Relaxed structures from a DFT study of these cases:
- MoO2Cl2 adsorbed on a full inhibitor layer of hexanethiol (bound by HexSH + OH* → C6H13S* + H2O; 4.5 per nm²) on amorphous Al2O3 with 7.2 OH per nm²
- the reaction [C6H13S]* + MoO2Cl2 → Cl* + [C6H13S]MoO2Cl at a full inhibitor layer of hexanethiol (bound by HexSH + OH* → C6H13S* + H2O; 4.5 per nm²) on amorphous Al2O3 with 7.2 OH per nm²
- the reaction O-H* + MoO2Cl2 → O-MoO2Cl* + HCl at a full inhibitor layer of hexanethiol (bound by HexSH + OH* → C6H13S* + H2O; 4.5 per nm²) on amorphous Al2O3 with 7.2 OH per nm²
- MoO2Cl2 adsorbed on a full inhibitor layer of hexanethiol (bound by HexSH + OH* → C6H13S* + H2O; 4.5 per nm²), less one molecule per cell, on amorphous Al2O3 with 7.2 OH per nm²
- the reaction [C6H13S]* + MoO2Cl2 → Cl* + [C6H13S]MoO2Cl at a full inhibitor layer of hexanethiol (bound by HexSH + OH* → C6H13S* + H2O; 4.5 per nm²), less one molecule per cell, on amorphous Al2O3 with 7.2 OH per nm²
- the reaction O-H* + MoO2Cl2 → O-MoO2Cl* + HCl at a full inhibitor layer of hexanethiol (bound by HexSH + OH* → C6H13S* + H2O; 4.5 per nm²), less one molecule per cell, on amorphous Al2O3 with 7.2 OH per nm²

They can include metastable forms and reference structures, such as a clean host or a free molecule. Learned potentials proposed many of the starting structures, and made any amorphous part.

A slab (Al36C24ClH61O56S4), relaxed in r2SCAN+rVV10 with the first 52 atoms held:
182
Lattice="10.3634 0 0 -0.0736 10.699 0 0 0 35" pbc="T T F"
H 0.559 4.656 6
H 9.607 0.713 6.199
H 5.632 10.403 6.731
O 0.467 5.129 6.829
O 9.748 10.666 6.761
H 9.216 6.821 7.071
O 5.081 10.394 7.52
H 5.85 3.325 7.611
H 1.074 0.032 7.696
O 8.667 6.339 7.703
O 9.895 2.857 7.856
O 7.309 9.059 7.923
O 7.394 1.112 8.008
O 5.21 2.731 8.013
O 2.407 3.369 8.13
Al 9.449 4.684 8.081
Al 1.776 5.05 8.104
O 2.843 6.349 8.106
Al 8.641 10.293 8.097
O 1.708 0.529 8.281
Al 1.059 2.227 8.485
Al 5.694 1.061 8.626
O 7.882 4.029 8.639
O 9.609 8.793 8.656
Al 8.473 2.212 8.85
Al 5.698 9.097 8.78
Al 8.071 7.672 8.858
O 3.776 9.044 9.201
Al 3.864 3.176 9.336
O 0.419 4.942 9.326
O 9.387 0.712 9.424
Al 3.141 7.388 9.432
O 4.031 1.361 9.509
O 6.329 7.542 9.528
Al 2.936 10.63 9.5
O 5.972 10.427 9.972
Al 6.879 4.149 10.114
O 0.801 2.328 10.245
O 5.134 4.168 10.174
Al 10.305 8.272 10.16
O 1.593 7.613 10.329
O 9.011 7.104 10.36
O 7.605 2.534 10.503
O 2.728 4.054 10.619
Al 0.226 0.58 10.739
O 4.096 6.629 10.674
Al 0.954 4.024 10.781
O 1.936 10.629 10.955
O 7.274 5.504 11.122
Al 5.875 6.843 11.183
O 9.971 9.604 11.252
Al 4.009 4.947 11.604
Al 5.881 10.137 11.643
Al 8.895 5.909 11.691
O 10.037 4.496 11.927
Al 8.06 1.871 12.083
Al 1.977 7.247 12.067
O 9.752 1.29 12.25
O 6.404 8.489 12.151
O 6.824 0.696 12.513
O 2.459 5.64 12.566
O 5.239 5.972 12.638
O 4.422 10.549 12.611
O 4.546 3.586 12.743
O 0.309 7.427 12.706
Al 2.575 10.401 12.68
Al 10.066 9.081 12.9
O 2.802 8.524 13.002
O 7.744 3.197 13.205
O 2.34 1.393 13.372
O 8.583 5.904 13.436
O 0.905 10.151 13.533
Al 0.422 1.138 13.755
Al 3.533 2.606 13.819
Al 6.071 3.487 13.753
Al 9.456 4.305 13.802
Al 7.015 8.528 13.883
Al 5.579 0.44 13.976
O 8.786 8.539 13.963
Al 2.166 5.331 14.298
O 0.239 2.861 14.354
Al 5.157 6.213 14.354
O 5.166 2.052 14.492
Al 9.704 6.912 14.463
H 1.178 3.229 14.613
O 0.445 5.472 14.561
O 2.587 3.72 14.745
O 6.798 10.142 14.667
Al 2.928 8.236 14.769
O 3.428 6.514 14.9
O 6.034 7.561 14.869
O 9.515 0.782 15.048
O 6.081 4.8 14.962
O 8.689 3.978 15.477
S 4.059 9.982 15.665
Al 8.058 10.641 15.787
Al 9.351 2.406 15.938
O 8.603 6.601 15.943
S 0.913 8.282 15.854
Al 7.523 5.164 16.007
H 2.856 1.308 16.069
O 7.75 1.58 16.458
H 8.433 7.37 16.539
C 2.991 0.375 16.619
H 1.948 10.581 16.668
H 5.357 1.34 17.044
H 1.794 3.966 16.971
H 1.726 6.385 17.145
H 7.232 1.817 17.233
C 1.283 7.347 17.399
S 7.992 9.216 17.493
S 0.238 2.307 17.762
H 4.442 2.624 17.79
C 1.132 3.899 17.836
H 0.405 4.711 17.788
H 3.151 8.333 17.774
C 4.782 1.592 17.94
H 0.312 7.164 17.866
C 3.586 0.647 17.992
Cl 6.855 4.948 18.019
H 10.182 10.093 18.035
C 2.2 8.169 18.293
H 1.758 9.158 18.445
H 3.82 10.4 18.445
H 2.783 1.055 18.615
C 9.223 10.066 18.557
H 8.963 0.399 18.676
H 6.554 2.164 19.043
H 2.701 4.732 19.029
C 1.935 3.955 19.126
C 5.684 1.504 19.169
H 2.484 3.016 19.245
H 6.072 0.479 19.253
H 2.952 6.563 19.519
C 2.496 7.548 19.652
H 9.785 8.427 19.847
H 4.369 8.572 19.917
C 9.389 9.445 19.932
H 1.562 7.387 20.204
H 0.902 10.46 20.222
H 0.594 5.179 20.277
H 4.625 2.924 20.379
H 0.303 3.457 20.432
C 1.098 4.208 20.371
H 8.413 9.361 20.422
C 5.004 1.901 20.474
C 3.439 8.415 20.479
H 4.129 1.261 20.644
H 2.995 9.409 20.619
C -0.04 10.316 20.768
H 9.96 0.619 20.859
H 6.807 2.468 21.533
H 2.789 4.863 21.531
C 1.934 4.182 21.642
C 5.945 1.809 21.667
H 4.232 6.833 21.697
H 6.322 0.79 21.791
H 2.363 3.18 21.77
C 3.776 7.82 21.839
H 0.713 8.77 22.066
H 5.666 8.84 22.117
C 0.264 9.768 22.154
H 2.198 0.121 22.369
H 2.85 7.649 22.401
H 5.446 2.096 22.596
C 4.717 8.707 22.643
H 9.693 9.633 22.711
H 0.752 5.573 22.774
H 4.285 9.699 22.798
C 1.158 4.562 22.896
C 1.202 10.673 22.944
H 0.821 0.967 23.039
H 0.292 3.898 23.001
H 4.935 8.282 23.624
H 2.873 5.173 24.071
C 2.017 4.498 24.152
H 2.013 9.143 24.249
H 2.408 3.489 24.305
C 1.539 10.125 24.324
H 2.295 0.084 24.864
H 0.637 10.011 24.929
H 1.454 4.776 25.044

A molecule (C6ClH13MoO2S), relaxed in r2SCAN+rVV10:
24
C6ClH13MoO2S
C -1.618 -1.601 2.985
C -0.6 -0.649 2.374
C -0.956 -0.24 0.951
C 0.061 0.708 0.33
C -0.283 1.07 -1.107
C 0.703 2.014 -1.777
S 2.438 1.395 -1.878
H -1.699 -2.517 2.395
H -2.61 -1.144 3.021
H -1.345 -1.883 4.002
H 0.39 -1.117 2.373
H -0.512 0.249 2.996
H -1.035 -1.138 0.327
H -1.948 0.227 0.943
H 1.052 0.244 0.363
H 0.129 1.624 0.93
H -1.263 1.56 -1.139
H -0.39 0.16 -1.708
H 0.401 2.25 -2.798
H 0.795 2.946 -1.217
Mo 2.153 -0.598 -2.977
O 3.621 -0.936 -3.729
O 0.941 -0.37 -4.129
Cl 1.574 -2.252 -1.53

A slab (Al36C24Cl2H62MoO59S4), relaxed in r2SCAN+rVV10 with the first 52 atoms held:
188
Lattice="10.3634 0 0 -0.0736 10.699 0 0 0 32.5" pbc="T T F"
H 0.559 4.656 6
H 9.607 0.713 6.199
H 5.632 10.403 6.731
O 0.467 5.129 6.829
O 9.748 10.666 6.761
H 9.216 6.821 7.071
O 5.081 10.394 7.52
H 5.85 3.325 7.611
H 1.074 0.032 7.696
O 8.667 6.339 7.703
O 9.895 2.857 7.856
O 7.309 9.059 7.923
O 7.394 1.112 8.008
O 5.21 2.731 8.013
O 2.407 3.369 8.13
Al 9.449 4.684 8.081
Al 1.776 5.05 8.104
O 2.843 6.349 8.106
Al 8.641 10.293 8.097
O 1.708 0.529 8.281
Al 1.059 2.227 8.485
Al 5.694 1.061 8.626
O 7.882 4.029 8.639
O 9.609 8.793 8.656
Al 8.473 2.212 8.85
Al 5.698 9.097 8.78
Al 8.071 7.672 8.858
O 3.776 9.044 9.201
Al 3.864 3.176 9.336
O 0.419 4.942 9.326
O 9.387 0.712 9.424
Al 3.141 7.388 9.432
O 4.031 1.361 9.509
O 6.329 7.542 9.528
Al 2.936 10.63 9.5
O 5.972 10.427 9.972
Al 6.879 4.149 10.114
O 0.801 2.328 10.245
O 5.134 4.168 10.174
Al 10.305 8.272 10.16
O 1.593 7.613 10.329
O 9.011 7.104 10.36
O 7.605 2.534 10.503
O 2.728 4.054 10.619
Al 0.226 0.58 10.739
O 4.096 6.629 10.674
Al 0.954 4.024 10.781
O 1.936 10.629 10.955
O 7.274 5.504 11.122
Al 5.875 6.843 11.183
O 9.971 9.604 11.252
Al 4.009 4.947 11.604
Al 8.886 5.919 11.686
Al 5.904 10.107 11.65
O 10.033 4.52 11.916
Al 1.997 7.237 12.044
Al 8.057 1.86 12.086
O 9.753 1.29 12.245
O 6.418 8.462 12.207
O 6.861 0.639 12.549
O 2.48 5.636 12.562
O 5.221 6.004 12.641
O 4.433 10.518 12.608
O 4.55 3.572 12.736
O 0.341 7.463 12.7
Al 2.577 10.421 12.685
Al 10.106 9.128 12.902
O 2.773 8.531 12.975
O 7.72 3.177 13.19
O 2.339 1.424 13.347
O 8.63 5.985 13.437
O 0.92 10.199 13.558
Al 0.415 1.185 13.76
Al 3.536 2.607 13.825
Al 6.065 3.431 13.766
Al 9.504 4.378 13.793
Al 7.106 8.46 13.923
Al 5.577 0.39 13.972
O 8.861 8.609 13.993
O 0.235 2.917 14.318
Al 2.23 5.314 14.299
Al 5.165 6.177 14.364
Al 9.873 6.976 14.414
O 5.141 1.988 14.486
O 0.515 5.48 14.499
H 1.152 3.259 14.632
Al 2.717 8.21 14.729
O 6.725 10.043 14.737
O 2.63 3.721 14.785
O 6.013 4.729 14.933
O 3.448 6.568 14.883
O 6.433 7.222 14.921
O 9.487 0.878 15.049
O 1.022 7.969 15.307
O 8.652 4.151 15.398
S 3.862 9.89 15.655
Al 8.107 0.022 15.755
Al 7.503 5.521 15.769
Al 9.225 2.554 15.896
O 8.919 6.716 15.964
H 2.857 1.287 16.156
O 7.616 1.685 16.299
H 0.877 7.881 16.256
H 8.672 7.531 16.465
C 2.849 0.312 16.648
H 1.753 10.633 16.607
H 0.707 4.757 16.817
H 6.99 1.993 16.963
H 5.427 0.464 17.432
S 8.16 9.312 17.459
S 0.177 2.557 17.682
H 2.835 3.831 17.793
C 0.735 4.307 17.809
S 6.619 5.243 17.811
H 4.77 2.051 17.852
H 0.141 9.752 17.953
C 3.377 0.423 18.068
C 4.789 0.993 18.152
C 2.125 4.38 18.423
H 0.015 4.839 18.436
H 2.45 5.43 18.409
H 9.532 0.344 18.526
H 8.687 6.306 18.489
C 9.558 9.959 18.461
H 3.275 10.136 18.541
H 2.678 1.063 18.619
H 7.454 1.161 18.94
C 7.78 5.996 19.013
Cl 4.41 7.604 18.957
H 6.626 2.624 19.445
H 7.313 6.904 19.406
C 5.415 0.847 19.534
C 6.75 1.56 19.68
H 8.58 4.134 19.727
H 5.488 10.478 19.736
H 9.835 8.306 19.829
H 1.857 2.82 19.886
H 4.299 3.476 19.927
C 2.175 3.87 19.857
C 9.546 9.363 19.859
C 8.121 5.04 20.143
H 8.521 9.387 20.244
H 4.718 1.209 20.298
C 3.539 4.005 20.515
H 1.439 4.422 20.456
H 3.842 5.058 20.496
H 1.13 10.103 20.452
H 7.194 4.716 20.633
H 9.976 5.998 20.693
H 10.236 0.503 20.751
C 0.09 10.148 20.8
C 7.352 1.399 21.068
Mo 4.063 8.053 21.129
H 8.302 1.931 21.158
C 9.047 5.667 21.179
H 7.534 0.346 21.298
O 3.525 9.635 21.294
H 8.578 6.572 21.581
O 2.843 7.065 21.73
H 6.679 1.785 21.837
H 9.894 3.827 21.872
H 3.451 2.414 21.962
C 3.547 3.507 21.956
H 5.701 3.649 22.181
C 0.005 9.648 22.237
C 9.397 4.703 22.306
Cl 5.966 7.788 22.31
H 0.332 8.602 22.273
H 0.711 1.765 22.383
H 2.658 3.89 22.47
H 9.314 9.653 22.547
C 4.794 3.931 22.719
H 8.471 4.33 22.764
H 4.816 5.016 22.848
H 0.812 5.751 22.915
H 1.88 10.399 22.98
C 0.819 10.467 23.238
C 0.483 1.235 23.311
C 10.289 5.31 23.386
H 9.772 1.338 23.495
H 9.229 7.199 23.632
H 4.839 3.479 23.712
H 0.291 4.51 24.037
H 1.011 1.752 24.114
C 9.582 6.361 24.235
H 0.711 10.011 24.227
H 8.714 5.93 24.742
H 10.247 6.767 24.999

A slab (Al36C24Cl2H62MoO59S4), relaxed in r2SCAN+rVV10 with the first 52 atoms held:
188
Lattice="10.3634 0 0 -0.0736 10.699 0 0 0 32.5" pbc="T T F"
H 0.559 4.656 6
H 9.607 0.713 6.199
H 5.632 10.403 6.731
O 0.467 5.129 6.829
O 9.748 10.666 6.761
H 9.216 6.821 7.071
O 5.081 10.394 7.52
H 5.85 3.325 7.611
H 1.074 0.032 7.696
O 8.667 6.339 7.703
O 9.895 2.857 7.856
O 7.309 9.059 7.923
O 7.394 1.112 8.008
O 5.21 2.731 8.013
O 2.407 3.369 8.13
Al 9.449 4.684 8.081
Al 1.776 5.05 8.104
O 2.843 6.349 8.106
Al 8.641 10.293 8.097
O 1.708 0.529 8.281
Al 1.059 2.227 8.485
Al 5.694 1.061 8.626
O 7.882 4.029 8.639
O 9.609 8.793 8.656
Al 8.473 2.212 8.85
Al 5.698 9.097 8.78
Al 8.071 7.672 8.858
O 3.776 9.044 9.201
Al 3.864 3.176 9.336
O 0.419 4.942 9.326
O 9.387 0.712 9.424
Al 3.141 7.388 9.432
O 4.031 1.361 9.509
O 6.329 7.542 9.528
Al 2.936 10.63 9.5
O 5.972 10.427 9.972
Al 6.879 4.149 10.114
O 0.801 2.328 10.245
O 5.134 4.168 10.174
Al 10.305 8.272 10.16
O 1.593 7.613 10.329
O 9.011 7.104 10.36
O 7.605 2.534 10.503
O 2.728 4.054 10.619
Al 0.226 0.58 10.739
O 4.096 6.629 10.674
Al 0.954 4.024 10.781
O 1.936 10.629 10.955
O 7.274 5.504 11.122
Al 5.875 6.843 11.183
O 9.971 9.604 11.252
Al 4.009 4.947 11.604
Al 8.885 5.929 11.703
Al 5.907 10.111 11.652
O 10.033 4.534 11.926
Al 1.988 7.235 12.046
Al 8.055 1.86 12.09
O 9.751 1.289 12.235
O 6.419 8.457 12.21
O 6.861 0.637 12.563
O 2.474 5.637 12.559
O 5.229 5.995 12.626
O 4.431 10.508 12.601
O 4.564 3.572 12.728
O 0.325 7.45 12.696
Al 2.575 10.4 12.68
Al 10.105 9.122 12.899
O 2.767 8.521 12.982
O 7.728 3.172 13.21
O 2.326 1.409 13.31
O 8.613 5.985 13.473
O 0.918 10.187 13.558
Al 0.42 1.184 13.741
Al 3.526 2.589 13.774
Al 6.063 3.404 13.778
Al 9.502 4.382 13.815
Al 7.115 8.45 13.916
Al 5.555 0.364 13.994
O 8.867 8.607 14.001
O 0.201 2.915 14.314
Al 2.216 5.311 14.298
Al 5.152 6.154 14.333
O 5.117 1.976 14.473
O 0.504 5.477 14.523
Al 9.896 6.991 14.45
H 1.146 3.259 14.604
O 2.568 3.687 14.685
Al 2.728 8.201 14.745
O 6.726 10.012 14.735
O 6.009 4.722 14.932
O 3.466 6.554 14.851
O 6.451 7.179 14.9
O 9.497 0.866 15.018
O 1.043 7.943 15.323
O 8.621 4.176 15.446
Al 7.492 5.607 15.65
S 3.89 9.9 15.626
Al 8.132 0.006 15.719
Al 9.192 2.54 15.853
H 2.811 1.272 16.038
O 8.907 6.74 15.988
O 7.55 1.674 16.166
H 1.069 7.679 16.257
H 8.651 7.574 16.464
C 2.861 0.33 16.587
H 1.79 10.59 16.59
H 6.925 1.903 16.861
H 4.904 1.973 17.405
Cl 3.64 4.387 17.374
S 8.26 9.349 17.443
H 5.493 0.31 17.606
S 0.139 2.34 17.626
O 2.7 7.233 17.608
H 0.073 10.387 17.732
S 6.5 5.523 17.845
H 0.237 4.733 17.95
C 3.398 0.561 17.987
C 4.829 1.074 18.032
H 0.105 8.642 18.076
C 9.909 9.571 18.225
H 2.728 1.298 18.446
Mo 4.018 6.444 18.378
C 10.292 3.89 18.575
H 3.247 10.336 18.568
H 9.231 4.009 18.813
H 8.617 6.078 18.793
Cl 5.201 8.377 18.823
H 6.84 2.8 18.935
H 7.484 7.42 18.939
H 7.38 1.119 18.984
C 7.592 6.345 19.058
C 5.298 1.394 19.445
C 6.749 1.857 19.493
H 1.804 3.661 19.597
C 9.761 9.863 19.707
H 9.256 0.085 19.829
H 1.336 0.179 19.948
H 4.653 2.168 19.878
C 0.752 3.836 19.852
O 3.576 6.058 19.95
H 0.973 5.964 20.042
H 5.178 0.501 20.072
H 1.376 9.139 20.182
H 9.186 9.06 20.182
C 0.75 10.018 20.389
H 0.43 2.978 20.455
C 7.234 5.91 20.473
H 6.145 5.829 20.57
H 7.626 4.905 20.654
C 0.628 5.122 20.657
C 7.262 2.059 20.911
H 8.293 2.426 20.917
H 9.936 5.31 20.878
H 2.825 1.218 21.205
H 7.257 7.868 21.326
H 8.805 7.048 21.44
H 7.242 1.118 21.469
H 6.644 2.779 21.454
C 7.722 6.897 21.53
H 2.417 4.7 21.776
H 2.057 7.14 21.879
C 0.628 10.199 21.898
C 1.415 5.102 21.962
H 0.033 0.346 22.108
C 2.659 1.09 22.276
H 0.143 9.312 22.32
H 2.662 9.632 22.307
H 2.006 1.901 22.607
C 1.546 6.483 22.591
C 1.969 10.431 22.594
H 0.932 4.416 22.669
H 0.548 6.914 22.74
H 3.624 1.216 22.771
H 8.094 4.424 22.751
H 6.313 6.222 23.008
C 7.384 6.457 22.954
C 8.188 5.26 23.452
H 9.251 5.526 23.465
H 7.544 7.296 23.64
H 1.832 10.343 23.676
H 3.307 6.063 23.777
C 2.301 6.468 23.912
H 2.399 7.471 24.332
H 1.791 5.844 24.65
H 6.71 4.488 24.838
C 7.756 4.804 24.839
H 8.357 3.965 25.193
H 7.853 5.614 25.566

A slab (Al36C24H62O57S4), relaxed in r2SCAN+rVV10 with the first 52 atoms held:
183
Lattice="10.3634 0 0 -0.0736 10.699 0 0 0 32.5" pbc="T T F"
H 0.559 4.656 6
H 9.607 0.713 6.199
H 5.632 10.403 6.731
O 0.467 5.129 6.829
O 9.748 10.666 6.761
H 9.216 6.821 7.071
O 5.081 10.394 7.52
H 5.85 3.325 7.611
H 1.074 0.032 7.696
O 8.667 6.339 7.703
O 9.895 2.857 7.856
O 7.309 9.059 7.923
O 7.394 1.112 8.008
O 5.21 2.731 8.013
O 2.407 3.369 8.13
Al 9.449 4.684 8.081
Al 1.776 5.05 8.104
O 2.843 6.349 8.106
Al 8.641 10.293 8.097
O 1.708 0.529 8.281
Al 1.059 2.227 8.485
Al 5.694 1.061 8.626
O 7.882 4.029 8.639
O 9.609 8.793 8.656
Al 8.473 2.212 8.85
Al 5.698 9.097 8.78
Al 8.071 7.672 8.858
O 3.776 9.044 9.201
Al 3.864 3.176 9.336
O 0.419 4.942 9.326
O 9.387 0.712 9.424
Al 3.141 7.388 9.432
O 4.031 1.361 9.509
O 6.329 7.542 9.528
Al 2.936 10.63 9.5
O 5.972 10.427 9.972
Al 6.879 4.149 10.114
O 0.801 2.328 10.245
O 5.134 4.168 10.174
Al 10.305 8.272 10.16
O 1.593 7.613 10.329
O 9.011 7.104 10.36
O 7.605 2.534 10.503
O 2.728 4.054 10.619
Al 0.226 0.58 10.739
O 4.096 6.629 10.674
Al 0.954 4.024 10.781
O 1.936 10.629 10.955
O 7.274 5.504 11.122
Al 5.875 6.843 11.183
O 9.971 9.604 11.252
Al 4.009 4.947 11.604
Al 5.902 10.105 11.649
Al 8.891 5.925 11.693
O 10.033 4.517 11.921
Al 1.985 7.229 12.042
Al 8.052 1.862 12.085
O 9.75 1.294 12.245
O 6.42 8.463 12.204
O 6.856 0.639 12.548
O 2.474 5.629 12.559
O 5.217 6 12.64
O 4.429 10.514 12.611
O 4.544 3.57 12.736
O 0.318 7.441 12.672
Al 2.572 10.414 12.682
Al 10.107 9.109 12.898
O 2.761 8.527 12.972
O 7.712 3.174 13.194
O 2.332 1.418 13.344
O 8.626 5.977 13.445
O 0.908 10.197 13.56
Al 0.408 1.186 13.756
Al 3.53 2.602 13.819
Al 6.058 3.434 13.767
Al 9.503 4.377 13.8
Al 7.099 8.466 13.926
Al 5.573 0.393 13.969
O 8.86 8.607 14
O 0.233 2.914 14.332
Al 2.226 5.305 14.296
Al 5.154 6.184 14.362
Al 9.858 6.969 14.44
O 5.134 1.988 14.486
O 0.516 5.491 14.507
H 1.157 3.252 14.637
Al 2.702 8.203 14.73
O 6.721 10.053 14.741
O 2.623 3.712 14.783
O 6.006 4.734 14.934
O 3.426 6.565 14.875
O 6.391 7.252 14.917
O 9.49 0.87 15.059
O 0.992 7.993 15.292
O 8.653 4.137 15.407
S 3.853 9.878 15.67
Al 8.099 0.028 15.758
Al 7.493 5.485 15.793
Al 9.22 2.544 15.913
H 0.661 8.683 15.88
O 8.87 6.708 15.963
H 2.811 1.275 16.102
O 7.6 1.684 16.301
H 8.588 7.523 16.443
C 2.815 0.312 16.617
H 1.722 10.624 16.58
H 0.892 4.631 16.774
H 7.011 1.963 17.009
S 8.154 9.307 17.448
H 5.409 0.404 17.612
H 4.735 2.041 17.643
S 0.134 2.533 17.73
H 2.931 6.102 17.726
C 0.701 4.285 17.79
S 6.623 5.246 17.834
H 10.289 10.421 17.868
C 3.309 0.475 18.042
C 4.71 1.063 18.145
H 0.01 8.657 18.095
H 10.248 4.891 18.188
H 2.729 3.766 18.285
C 9.772 9.554 18.287
H 8.684 6.365 18.448
H 2.591 1.13 18.549
H 3.209 10.203 18.549
C 1.939 4.428 18.656
C 2.456 5.866 18.687
H 1.609 6.559 18.796
H 4.694 7.551 18.829
C 7.784 6.068 18.991
H 7.269 1.001 19.138
H 6.715 2.673 19.229
H 7.305 6.984 19.342
C 5.182 1.202 19.586
C 6.621 1.686 19.7
H 1.704 4.096 19.673
H 3.345 8.255 19.715
H 8.65 4.276 19.791
H 4.232 5.337 19.776
C 3.452 6.108 19.815
C 4.119 7.477 19.759
C 9.583 9.736 19.783
H 9.179 0.005 19.963
H 5.09 0.229 20.084
H 4.517 1.888 20.127
H 1.25 10.361 20.068
C 8.15 5.175 20.165
H 8.899 8.968 20.159
H 0.975 8.66 20.414
C 0.543 9.663 20.529
H 7.232 4.831 20.657
H 9.947 6.249 20.702
H 2.938 5.987 20.778
H 5.577 8.671 20.856
C 5.028 7.731 20.955
C 7.103 1.76 21.142
H 5.76 6.926 21.061
H 8.134 2.116 21.202
C 9.02 5.905 21.185
H 10.125 3.371 21.282
H 3.172 10.179 21.305
H 8.491 6.81 21.509
H 7.059 0.778 21.621
H 6.481 2.443 21.728
H 0.995 4.466 21.87
H 4.454 7.776 21.885
C 0.391 9.989 22.009
H 0.135 0.332 22.106
C 0.051 3.98 22.146
H 2.708 0.916 22.172
C 2.865 10.552 22.284
C 9.367 5.058 22.407
H 9.952 9.373 22.43
H 8.45 4.587 22.785
H 1.906 8.709 22.838
C 1.667 9.778 22.82
H 3.727 10.465 22.948
H 1.06 2.351 23.183
H 9.731 5.704 23.214
C 0.271 3.085 23.358
H 9.722 2.538 23.609
H 1.477 10.066 23.859
H 0.553 3.676 24.233

A slab (Al36C24H62O57S4), relaxed in r2SCAN+rVV10 with the first 52 atoms held:
183
Lattice="10.3634 0 0 -0.0736 10.699 0 0 0 32.5" pbc="T T F"
H 0.559 4.656 6
H 9.607 0.713 6.199
H 5.632 10.403 6.731
O 0.467 5.129 6.829
O 9.748 10.666 6.761
H 9.216 6.821 7.071
O 5.081 10.394 7.52
H 5.85 3.325 7.611
H 1.074 0.032 7.696
O 8.667 6.339 7.703
O 9.895 2.857 7.856
O 7.309 9.059 7.923
O 7.394 1.112 8.008
O 5.21 2.731 8.013
O 2.407 3.369 8.13
Al 9.449 4.684 8.081
Al 1.776 5.05 8.104
O 2.843 6.349 8.106
Al 8.641 10.293 8.097
O 1.708 0.529 8.281
Al 1.059 2.227 8.485
Al 5.694 1.061 8.626
O 7.882 4.029 8.639
O 9.609 8.793 8.656
Al 8.473 2.212 8.85
Al 5.698 9.097 8.78
Al 8.071 7.672 8.858
O 3.776 9.044 9.201
Al 3.864 3.176 9.336
O 0.419 4.942 9.326
O 9.387 0.712 9.424
Al 3.141 7.388 9.432
O 4.031 1.361 9.509
O 6.329 7.542 9.528
Al 2.936 10.63 9.5
O 5.972 10.427 9.972
Al 6.879 4.149 10.114
O 0.801 2.328 10.245
O 5.134 4.168 10.174
Al 10.305 8.272 10.16
O 1.593 7.613 10.329
O 9.011 7.104 10.36
O 7.605 2.534 10.503
O 2.728 4.054 10.619
Al 0.226 0.58 10.739
O 4.096 6.629 10.674
Al 0.954 4.024 10.781
O 1.936 10.629 10.955
O 7.274 5.504 11.122
Al 5.875 6.843 11.183
O 9.971 9.604 11.252
Al 4.009 4.947 11.604
Al 5.903 10.108 11.65
Al 8.886 5.919 11.686
O 10.031 4.518 11.914
Al 1.993 7.236 12.043
Al 8.057 1.861 12.085
O 9.752 1.288 12.248
O 6.418 8.466 12.207
O 6.859 0.642 12.547
O 2.478 5.635 12.558
O 5.221 6.003 12.641
O 4.433 10.519 12.611
O 4.551 3.571 12.736
O 0.337 7.461 12.697
Al 2.575 10.421 12.685
Al 10.105 9.126 12.903
O 2.77 8.532 12.973
O 7.722 3.179 13.189
O 2.342 1.421 13.35
O 8.628 5.979 13.437
O 0.916 10.2 13.56
Al 0.412 1.185 13.764
Al 3.538 2.606 13.825
Al 6.066 3.437 13.764
Al 9.499 4.371 13.79
Al 7.103 8.471 13.926
Al 5.579 0.397 13.969
O 8.86 8.606 13.994
O 0.239 2.916 14.315
Al 2.229 5.313 14.294
Al 5.169 6.183 14.364
Al 9.866 6.972 14.413
O 5.146 1.993 14.49
O 0.512 5.478 14.493
H 1.159 3.258 14.624
Al 2.722 8.204 14.725
O 6.732 10.061 14.741
O 2.629 3.721 14.78
O 6.021 4.735 14.931
O 3.447 6.563 14.877
O 6.416 7.245 14.922
O 9.488 0.884 15.066
O 1.025 7.964 15.304
O 8.658 4.139 15.402
S 3.862 9.884 15.661
Al 8.103 0.032 15.775
Al 7.506 5.494 15.793
Al 9.245 2.556 15.92
O 8.908 6.708 15.965
H 2.823 1.264 16.173
H 0.888 7.874 16.255
O 7.644 1.688 16.364
H 8.661 7.522 16.466
H 1.704 10.591 16.522
C 2.794 0.272 16.63
H 0.662 4.806 16.723
H 7.027 2.003 17.033
S 8.163 9.317 17.471
H 5.34 0.416 17.621
H 2.872 4.007 17.646
S 0.244 2.623 17.678
C 0.752 4.394 17.727
S 6.612 5.202 17.821
H 4.603 2.003 17.874
H 0.151 9.715 17.941
C 3.246 0.345 18.078
C 4.625 0.969 18.246
H 2.437 5.619 18.185
C 2.163 4.557 18.274
H 9.588 0.375 18.446
H 0.038 4.924 18.363
C 9.576 9.984 18.436
H 8.626 6.365 18.498
H 3.168 10.038 18.513
H 2.496 0.937 18.616
C 7.764 5.957 19.03
H 7.209 0.916 19.147
H 6.569 2.532 19.428
H 7.245 6.801 19.492
H 8.752 4.138 19.627
C 5.134 0.946 19.681
C 2.299 4.142 19.734
C 6.549 1.5 19.802
H 2.129 3.061 19.827
H 4.455 4.009 19.826
H 9.633 8.366 19.858
C 9.556 9.458 19.86
C 8.221 4.975 20.096
H 5.043 10.612 20.051
H 3.818 5.584 20.221
H 1.286 9.823 20.22
H 4.455 1.52 20.325
H 1.496 4.62 20.311
H 8.59 9.7 20.316
C 3.638 4.51 20.36
H 0.307 0.46 20.644
H 7.344 4.544 20.589
H 9.986 6.087 20.633
C 0.321 10.068 20.683
C 9.108 5.653 21.133
C 7.093 1.458 21.224
H 8.102 1.873 21.279
H 7.129 0.431 21.598
H 8.568 6.501 21.575
H 10.146 3.891 21.813
C 3.698 4.179 21.846
H 6.458 2.03 21.905
H 3.603 3.095 21.983
H 5.854 4.214 22.083
H 0.376 8.491 22.137
C 0.327 9.586 22.128
H 1.565 1.499 22.191
C 9.581 4.728 22.245
H 2.826 4.619 22.342
H 5.073 5.757 22.409
C 4.968 4.675 22.523
H 2.428 9.886 22.476
H 9.737 9.854 22.601
H 8.711 4.281 22.743
H 0.929 5.916 22.764
C 1.478 10.153 22.954
C 1.479 0.965 23.14
C 0.08 5.447 23.276
H 0.528 1.255 23.595
H 4.971 4.449 23.591
H 9.866 6.269 23.714
H 2.28 1.325 23.789
H 1.484 9.67 23.936
H 1.2 3.724 23.961
C 0.589 4.528 24.377
H 10.122 4.065 24.915
H 1.198 5.069 25.104
